Relaxed crystal structures

Sb (R-3m), relaxed in PBE:
{"group": "R-3m", "cell": {"a": 4.378, "c": 11.529}, "sites": [["Sb", "6c", 0, 0, 0.2326]]}

Sb (Im-3m), relaxed in PBE:
{"group": "Im-3m", "cell": {"a": 3.791}, "sites": [["Sb", "2a", 0, 0, 0]]}

Sb (I4/mcm), relaxed in PBE:
{"group": "I4/mcm", "cell": {"a": 8.635, "c": 12.514}, "sites": [["Sb", "8h", 0.1548, 0.6548, 0], ["Sb", "16l", 0.1693, 0.6693, 0.3391], ["Sb", "8f", 0, 0, 0.116]]}

Sb (Pm-3m), relaxed in PBE:
{"group": "Pm-3m", "cell": {"a": 3.109}, "sites": [["Sb", "1a", 0, 0, 0]]}

Sb (C2/c), relaxed in PBE:
{"group": "C2/c", "cell": {"a": 9.534, "b": 8.918, "c": 12.434, "beta": 111.47}, "sites": [["Sb", "8f", 0.2031, 0.3607, 0.0664], ["Sb", "8f", 0.1394, 0.3021, 0.391], ["Sb", "8f", 0.1727, 0.3229, 0.7281], ["Sb", "8f", 0.0062, 0.0013, 0.1197]]}

Sb (P4132), relaxed in PBE:
{"group": "P4_132", "cell": {"a": 8.502}, "sites": [["Sb", "8c", 0.005, 0.005, 0.005], ["Sb", "12d", 0.125, 0.1841, 0.4341]]}

Sb (I-43d), relaxed in PBE:
{"group": "I-43d", "cell": {"a": 6.965}, "sites": [["Sb", "12a", 0.375, 0, 0.25]]}

Sb (P63/mmc), relaxed in PBE:
{"group": "P6_3/mmc", "cell": {"a": 3.373, "c": 5.576}, "sites": [["Sb", "2c", "1/3", "2/3", 0.25]]}

Sb (P6/mmm), relaxed in PBE:
{"group": "P6/mmm", "cell": {"a": 5.441, "c": 3.22}, "sites": [["Sb", "1a", 0, 0, 0], ["Sb", "2d", "1/3", "2/3", 0.5]]}
